Relaxed structures from a DFT study of interstitial B at the coincidence interface of tetragonal MoSi2(110) with β-Si3N4(0001)

They can include metastable forms and reference structures, such as a clean host or a free molecule. Learned potentials proposed many of the starting structures, and made any amorphous part.

A slab (BMo18N32Si60), relaxed in r2SCAN with the first 23 atoms held:
111
Lattice="6.7653 3.9183 0 -6.7868 3.9183 0 0 0 36.77" pbc="T T F"
N -0.237 2.461 15.292
N -4.623 2.764 15.269
Si 3.913 4.116 15.349
N -2.154 6.42 15.278
Si 1.504 2.248 15.356
Si 1.093 5.274 15.412
N 2.167 3.876 15.477
N 2.047 1.276 16.677
Si -4.085 3.576 16.692
N 4.467 5.071 16.654
Si -1.153 2.476 16.771
N -2.33 3.887 16.775
N 0.05 5.395 16.824
Si -1.728 5.633 16.766
Si 1.743 1.267 18.424
Si 4.189 4.919 18.395
Si -0.14 4.968 18.615
Si -2.494 3.752 18.793
Mo 1.912 6.416 18.927
Mo -0.333 2.449 19.139
Si 2.005 3.74 19.099
Si 6.443 3.812 19.066
Mo -2.563 6.351 19.054
B -0.784 6.035 6.083
N 2.105 3.875 6.5
Si 3.868 4.191 6.63
N -1.912 6.473 6.637
N -0.307 2.412 6.698
N -4.617 2.74 6.728
Si 1.089 5.407 6.736
Si 1.284 2.438 6.951
Si -1.303 2.411 8.049
Si -4.127 3.637 8.038
N -2.362 3.854 8.047
N 2.02 1.419 8.125
N 4.399 4.899 8.132
N 0.12 5.232 8.216
Si -1.625 5.407 8.189
Si 1.44 2.234 9.6
N -0.328 2.38 9.559
N -4.627 2.851 9.57
N 2.164 3.855 9.556
Si 3.924 4.039 9.57
Si 1.145 5.311 9.617
N -2.117 6.344 9.566
N 1.945 1.379 11.024
Si -1.305 2.423 10.998
Si -4.108 3.681 11
N -2.344 3.864 11.004
N 4.429 4.896 11.005
N 0.137 5.314 11.047
Si -1.626 5.479 11.024
N -0.31 2.415 12.44
N -4.618 2.83 12.442
N -2.113 6.362 12.445
Si 1.454 2.247 12.466
N 2.169 3.869 12.489
Si 3.932 4.058 12.459
Si 1.123 5.301 12.495
N 1.959 1.381 13.892
Si -1.288 2.444 13.892
Si -4.108 3.678 13.875
N -2.345 3.875 13.933
N 4.435 4.929 13.879
N 0.124 5.308 13.934
Si -1.637 5.502 13.894
Si -3.728 3.094 21.124
Si 5.297 3.089 21.207
Si -3.718 5.695 21.209
Si 0.798 5.722 21.201
Mo 0.807 0.473 21.291
Si -1.466 1.788 21.253
Si 0.805 3.095 21.255
Mo -1.461 4.4 21.274
Mo 3.048 4.416 21.296
Si 1.934 1.135 23.497
Mo -0.326 2.44 23.528
Mo 4.189 2.444 23.522
Si -2.577 3.756 23.455
Si 1.942 3.759 23.473
Si 6.459 3.753 23.468
Si -0.343 5.049 23.478
Si 4.179 5.055 23.509
Mo 1.926 6.365 23.515
Si -3.718 3.095 25.745
Si 0.804 5.714 25.747
Mo 0.812 0.485 25.767
Si -1.443 1.796 25.76
Si 3.075 1.795 25.755
Si 0.801 3.096 25.758
Si 5.318 3.092 25.753
Mo -1.456 4.404 25.764
Mo 3.06 4.403 25.769
Si 1.925 1.128 28.037
Mo -0.322 2.444 28.009
Mo 4.196 2.444 28.009
Si -2.569 3.76 28.037
Si 1.949 3.76 28.041
Si 6.466 3.759 28.039
Si -0.345 5.047 28.035
Si 4.172 5.047 28.038
Mo 1.926 6.362 28.006
Mo 0.813 0.484 30.199
Mo -1.457 4.403 30.199
Mo 3.06 4.403 30.2
Si -1.428 1.811 30.274
Si 3.09 1.811 30.273
Si -3.735 3.077 30.273
Si 0.782 3.076 30.275
Si 5.3 3.076 30.274
Si 0.82 5.729 30.27

A slab (BMo18N32Si60), relaxed in r2SCAN with the first 23 atoms held:
111
Lattice="6.7653 3.9183 0 -6.7868 3.9183 0 0 0 36.77" pbc="T T F"
N -0.237 2.461 15.292
N -4.623 2.764 15.269
Si 3.913 4.116 15.349
N -2.154 6.42 15.278
Si 1.504 2.248 15.356
Si 1.093 5.274 15.412
N 2.167 3.876 15.477
N 2.047 1.276 16.677
Si -4.085 3.576 16.692
N 4.467 5.071 16.654
Si -1.153 2.476 16.771
N -2.33 3.887 16.775
N 0.05 5.395 16.824
Si -1.728 5.633 16.766
Si 1.743 1.267 18.424
Si 4.189 4.919 18.395
Si -0.14 4.968 18.615
Si -2.494 3.752 18.793
Mo 1.912 6.416 18.927
Mo -0.333 2.449 19.139
Si 2.005 3.74 19.099
Si 6.443 3.812 19.066
Mo -2.563 6.351 19.054
N 2.17 3.866 6.499
N -0.301 2.463 6.7
N -4.591 2.795 6.7
N -2.16 6.348 6.704
Si 1.283 2.416 6.936
Si 3.869 3.821 6.937
Si 1.355 5.358 6.942
Si -1.312 2.446 8.046
Si -4.104 3.682 8.045
Si -1.638 5.479 8.049
N 1.977 1.416 8.138
N -2.352 3.869 8.074
N 4.381 4.925 8.138
N 0.143 5.256 8.146
N 2.169 3.867 9.544
Si 1.425 2.24 9.604
N -0.336 2.396 9.563
N -4.633 2.862 9.564
Si 3.951 4.034 9.605
Si 1.13 5.324 9.615
N -2.08 6.352 9.566
N 1.94 1.386 11.025
Si -1.308 2.441 11.002
Si -4.11 3.687 10.998
N -2.352 3.87 11.017
N 4.431 4.91 11.023
N 0.136 5.306 11.041
Si -1.631 5.486 11.004
N -0.31 2.424 12.444
N -4.625 2.833 12.44
N -2.109 6.363 12.444
Si 1.454 2.251 12.467
N 2.172 3.87 12.489
Si 3.937 4.058 12.466
Si 1.123 5.301 12.49
N 1.958 1.383 13.893
Si -1.289 2.448 13.892
Si -4.109 3.679 13.872
N -2.347 3.876 13.938
N 4.435 4.931 13.885
N 0.124 5.307 13.933
Si -1.637 5.502 13.889
Si -3.727 3.094 21.124
Si 5.298 3.089 21.206
Si -3.718 5.694 21.208
Si 0.799 5.721 21.201
Mo 0.808 0.472 21.29
Si -1.465 1.787 21.254
Si 0.806 3.095 21.255
Mo -1.461 4.401 21.274
Mo 3.049 4.415 21.296
Si 1.938 1.135 23.492
Mo -0.325 2.44 23.528
Mo 4.19 2.443 23.519
Si -2.575 3.754 23.458
Si 1.943 3.759 23.475
Si 6.458 3.751 23.464
Si -0.342 5.047 23.481
Si 4.179 5.055 23.512
Mo 1.927 6.363 23.514
Si -3.711 3.091 25.747
Si 0.804 5.707 25.749
Mo 0.813 0.483 25.753
Si -1.448 1.796 25.762
Si 3.086 1.799 25.757
Si 0.803 3.1 25.76
Si 5.309 3.085 25.755
Mo -1.456 4.404 25.764
Mo 3.062 4.399 25.769
Si 1.925 1.125 27.973
Mo -0.321 2.441 27.991
Mo 4.197 2.441 28.042
Si 6.469 3.757 27.975
Mo 1.927 6.361 27.987
Si -2.571 3.757 28.067
Si 1.948 3.754 28.069
Si -0.343 5.048 28.064
Si 4.177 5.045 28.067
Mo 0.815 0.481 30.132
Mo 3.085 4.362 30.25
Si 2.875 1.678 30.277
Si -1.406 1.858 30.285
Si -3.754 3.026 30.282
Si 0.726 3.091 30.287
Si 5.515 3.213 30.28
Mo -1.479 4.439 30.252
Si 0.879 5.711 30.28
B 4.199 2.436 31.344

A slab (BMo18N32Si60), relaxed in r2SCAN with the first 23 atoms held:
111
Lattice="6.7653 3.9183 0 -6.7868 3.9183 0 0 0 36.77" pbc="T T F"
N -0.237 2.461 15.292
N -4.623 2.764 15.269
Si 3.913 4.116 15.349
N -2.154 6.42 15.278
Si 1.504 2.248 15.356
Si 1.093 5.274 15.412
N 2.167 3.876 15.477
N 2.047 1.276 16.677
Si -4.085 3.576 16.692
N 4.467 5.071 16.654
Si -1.153 2.476 16.771
N -2.33 3.887 16.775
N 0.05 5.395 16.824
Si -1.728 5.633 16.766
Si 1.743 1.267 18.424
Si 4.189 4.919 18.395
Si -0.14 4.968 18.615
Si -2.494 3.752 18.793
Mo 1.912 6.416 18.927
Mo -0.333 2.449 19.139
Si 2.005 3.74 19.099
Si 6.443 3.812 19.066
Mo -2.563 6.351 19.054
N 2.169 3.866 6.498
N -0.301 2.463 6.698
N -4.592 2.794 6.698
N -2.16 6.348 6.702
Si 1.282 2.416 6.934
Si 3.868 3.821 6.935
Si 1.354 5.357 6.941
Si -1.312 2.446 8.044
Si -4.104 3.681 8.043
Si -1.638 5.479 8.047
N 1.976 1.415 8.136
N -2.352 3.868 8.072
N 4.381 4.925 8.136
N 0.143 5.256 8.145
N 2.169 3.866 9.542
Si 1.424 2.24 9.603
N -0.336 2.396 9.562
N -4.633 2.862 9.562
Si 3.951 4.033 9.603
Si 1.13 5.324 9.613
N -2.081 6.351 9.565
N 1.94 1.386 11.024
Si -1.309 2.441 11
Si -4.11 3.687 10.996
N -2.352 3.87 11.016
N 4.431 4.909 11.021
N 0.136 5.306 11.04
Si -1.631 5.486 11.003
N -0.31 2.424 12.443
N -4.625 2.834 12.439
N -2.108 6.363 12.443
Si 1.453 2.25 12.466
N 2.172 3.87 12.488
Si 3.937 4.058 12.465
Si 1.123 5.301 12.489
N 1.958 1.383 13.892
Si -1.289 2.447 13.891
Si -4.109 3.679 13.871
N -2.347 3.876 13.937
N 4.435 4.931 13.884
N 0.125 5.307 13.932
Si -1.637 5.502 13.888
Si -3.727 3.093 21.124
Si -1.466 1.788 21.248
Si 5.295 3.088 21.206
Si -3.718 5.694 21.202
Si 0.798 5.722 21.2
Mo 0.806 0.472 21.296
Si 0.803 3.095 21.252
Mo -1.462 4.4 21.283
Mo 3.046 4.415 21.301
Si 1.939 1.137 23.488
Mo -0.325 2.441 23.537
Mo 4.187 2.444 23.531
Si -2.575 3.758 23.456
Si 1.936 3.758 23.465
Si 6.46 3.752 23.464
Si -0.347 5.048 23.479
Si 4.178 5.056 23.505
Mo 1.926 6.365 23.527
Si -1.434 1.806 25.744
Si -3.718 3.108 25.742
Si 5.308 3.082 25.736
Si 0.804 5.7 25.743
Mo 0.812 0.487 25.773
Si 3.081 1.803 25.778
Si 0.793 3.087 25.782
Mo -1.456 4.404 25.784
Mo 3.059 4.401 25.775
Si 4.076 5.147 27.909
Si -0.226 7.573 27.908
Si 1.935 1.132 28.043
Mo -0.337 2.426 28.041
Mo 4.209 2.458 28.041
Si 1.936 3.751 28.048
Mo 1.925 6.36 28.018
Si -2.568 3.779 28.085
Si -0.347 5.022 28.084
B 5.318 4.4 29.3
Mo 0.73 0.49 30.172
Mo -1.459 4.399 30.229
Mo 3.141 4.391 30.173
Si 3.049 1.771 30.32
Si -3.772 3.073 30.343
Si 0.822 3.109 30.323
Si 0.857 5.727 30.34
Si -1.345 1.953 30.756
Si -1.571 6.846 30.755

A slab (BMo18N32Si60), relaxed in r2SCAN with the first 23 atoms held:
111
Lattice="6.7653 3.9183 0 -6.7868 3.9183 0 0 0 36.77" pbc="T T F"
N -0.237 2.461 15.292
N -4.623 2.764 15.269
Si 3.913 4.116 15.349
N -2.154 6.42 15.278
Si 1.504 2.248 15.356
Si 1.093 5.274 15.412
N 2.167 3.876 15.477
N 2.047 1.276 16.677
Si -4.085 3.576 16.692
N 4.467 5.071 16.654
Si -1.153 2.476 16.771
N -2.33 3.887 16.775
N 0.05 5.395 16.824
Si -1.728 5.633 16.766
Si 1.743 1.267 18.424
Si 4.189 4.919 18.395
Si -0.14 4.968 18.615
Si -2.494 3.752 18.793
Mo 1.912 6.416 18.927
Mo -0.333 2.449 19.139
Si 2.005 3.74 19.099
Si 6.443 3.812 19.066
Mo -2.563 6.351 19.054
N 2.169 3.866 6.498
N -0.301 2.463 6.699
N -4.592 2.794 6.699
N -2.16 6.348 6.703
Si 1.282 2.416 6.936
Si 3.868 3.821 6.936
Si 1.354 5.357 6.942
Si -1.312 2.446 8.045
Si -4.104 3.681 8.044
Si -1.638 5.479 8.048
N 1.977 1.416 8.137
N -2.352 3.868 8.073
N 4.381 4.924 8.137
N 0.143 5.255 8.146
N 2.169 3.866 9.544
Si 1.424 2.24 9.604
N -0.336 2.396 9.563
N -4.634 2.862 9.563
Si 3.951 4.034 9.604
Si 1.13 5.324 9.615
N -2.08 6.352 9.566
N 1.94 1.386 11.025
Si -1.308 2.441 11.001
Si -4.111 3.686 10.997
N -2.352 3.87 11.017
N 4.431 4.91 11.022
N 0.135 5.306 11.041
Si -1.632 5.486 11.004
N -0.31 2.424 12.444
N -4.625 2.833 12.44
N -2.109 6.363 12.444
Si 1.453 2.251 12.467
N 2.172 3.87 12.489
Si 3.936 4.058 12.466
Si 1.123 5.301 12.49
N 1.958 1.383 13.893
Si -1.289 2.448 13.892
Si -4.109 3.679 13.871
N -2.347 3.876 13.938
N 4.435 4.931 13.885
N 0.124 5.307 13.933
Si -1.637 5.502 13.889
Si -3.727 3.095 21.124
Si 5.298 3.09 21.207
Si -3.717 5.695 21.211
Si 0.8 5.723 21.203
Mo 0.809 0.474 21.288
Si -1.466 1.788 21.255
Si 0.806 3.095 21.255
Mo -1.46 4.401 21.27
Mo 3.05 4.417 21.294
Si 1.934 1.135 23.496
Mo -0.325 2.441 23.524
Mo 4.191 2.444 23.516
Si -2.576 3.757 23.457
Si 1.942 3.759 23.474
Si 6.459 3.753 23.468
Si -0.341 5.051 23.479
Si 4.179 5.054 23.511
Mo 1.926 6.365 23.511
Si -3.716 3.095 25.75
Mo 0.812 0.484 25.761
Si -1.443 1.796 25.756
Si 3.075 1.796 25.751
Si 0.801 3.098 25.761
Si 5.32 3.09 25.756
Mo -1.45 4.408 25.761
Mo 3.059 4.401 25.762
Si 0.806 5.715 25.759
Si 1.935 1.13 28.021
Mo -0.327 2.44 27.997
Mo 4.184 2.445 27.997
Si -2.568 3.757 28.016
Si 4.184 5.049 28.03
Mo 1.938 6.364 28.008
Si -0.332 7.653 28.037
Si 1.933 3.767 28.052
Si -0.336 5.056 28.071
Mo -5.984 4.362 30.162
Mo -1.443 4.413 30.231
Mo 3.002 4.415 30.215
Si -1.429 1.727 30.26
Si 3.103 1.807 30.274
Si 0.816 2.931 30.264
Si 5.28 3.095 30.278
Si -3.608 3.19 30.259
B 1.423 6.106 30.277
Si 0.779 4.788 31.625
